Relaxed structures: Fm-3m Ag(111) on P-3m1 HfS2(0001)

7 cells of Ag(111) on 4 of HfS2(0001), with [3-1-2] along [11-20]; the film is strained by −5.0% and −5.0% in the plane and +4.1% along its normal. The learned potential PET-MAD placed the film on the substrate, for up to three pairs of terminations. DFT then relaxed up to 6 Å on each side of the interface, with the rest of the substrate held and the rest of the film rigid, and the same atoms of each slab alone.

The strained slab of Fm-3m Ag(111) alone (Ag35), relaxed in r2SCAN+rVV10:
35
Lattice="7.2596 0 0 -3.6298 6.287 0 0 0 23.04" pbc="T T F"
Ag 5.183 0.714 6.606
Ag 0.516 1.612 6.606
Ag 3.108 2.51 6.606
Ag -1.559 3.408 6.606
Ag 1.034 4.306 6.606
Ag 3.627 5.205 6.606
Ag -1.04 6.103 6.606
Ag 1.034 0.117 9.08
Ag 3.627 1.015 9.08
Ag -1.04 1.913 9.08
Ag 1.553 2.811 9.08
Ag 4.145 3.709 9.08
Ag -0.522 4.607 9.08
Ag 2.071 5.506 9.08
Ag 6.736 0.418 11.52
Ag 2.069 1.317 11.52
Ag 4.662 2.215 11.52
Ag -0.005 3.113 11.52
Ag 2.588 4.011 11.52
Ag -2.079 4.909 11.52
Ag 0.513 5.807 11.52
Ag 5.186 0.718 13.96
Ag 0.519 1.616 13.96
Ag 3.112 2.514 13.96
Ag -1.555 3.412 13.96
Ag 1.037 4.31 13.96
Ag 3.63 5.208 13.96
Ag -1.037 6.106 13.96
Ag 1.037 0.119 16.434
Ag 3.63 1.017 16.434
Ag -1.037 1.915 16.434
Ag 1.556 2.813 16.434
Ag 4.149 3.712 16.434
Ag -0.518 4.61 16.434
Ag 2.074 5.508 16.434
